Relaxed structures: Fm-3m PbF2(111) on R-3m Sb2Te2Se(0001)

1 cell of PbF2(111) on 1 of Sb2Te2Se(0001), with [01-1] along [1-210]; the film is strained by +0.8% and +0.8% in the plane and −0.8% along its normal. The learned potential PET-MAD placed the film on the substrate, for up to three pairs of terminations. DFT then relaxed up to 6 Å on each side of the interface, with the rest of the substrate held and the rest of the film rigid, and the same atoms of each slab alone.

The interface (12 F, 6 Pb, 6 Sb, 3 Se and 6 Te atoms), relaxed in r2SCAN+rVV10:
33
Lattice="4.1991 0 0 -2.0995 3.6365 0 0 0 61.44" pbc="T T F"
Te -2.095 3.635 6.686
Sb 2.103 1.214 8.41
Se 0.006 2.427 10.206
Sb 0 0 12
Te 2.099 1.212 13.734
Te 0 2.424 16.843
Sb 0 0 18.578
Se 2.099 1.212 20.359
Sb 0 2.424 22.14
Te 0 0 23.875
Te 2.099 1.212 26.984
Sb 0 2.424 28.718
Se -0.003 0.004 30.514
Sb 2.09 1.218 32.308
Te -0.005 2.431 34.038
F 0.028 0.019 36.663
Pb 2.126 1.231 37.257
F 0.027 2.443 38.15
F 2.129 1.231 39.69
Pb 0.028 2.443 40.59
F 0.028 0.018 41.432
F 0.028 2.442 43.141
Pb 0.028 0.018 43.974
F 2.127 1.23 44.807
F 0.028 0.018 46.517
Pb 2.127 1.23 47.349
F 0.028 2.442 48.182
F 2.127 1.23 49.892
Pb 0.023 2.44 50.745
F 0.025 0.02 51.66
F 0.024 2.445 53.19
Pb 0.02 0.014 54.101
F 2.121 1.234 54.721

The strained slab of Fm-3m PbF2(111) alone (12 F and 6 Pb atoms), relaxed in r2SCAN+rVV10:
18
Lattice="4.1991 0 0 -2.0995 3.6365 0 0 0 32" pbc="T T F"
F 0.032 0.017 6.986
Pb 2.128 1.229 7.593
F 0.032 2.442 8.486
F 2.129 1.229 10.012
Pb 0.029 2.441 10.926
F 0.03 0.015 11.768
F 0.03 2.439 13.478
Pb 0.03 0.015 14.311
F 2.13 1.227 15.143
F 0.031 0.015 16.853
Pb 2.13 1.227 17.686
F 0.031 2.439 18.518
F 2.13 1.227 20.228
Pb 0.025 2.437 21.081
F 0.028 0.017 21.996
F 0.027 2.442 23.526
Pb 0.023 0.012 24.437
F 2.124 1.231 25.057
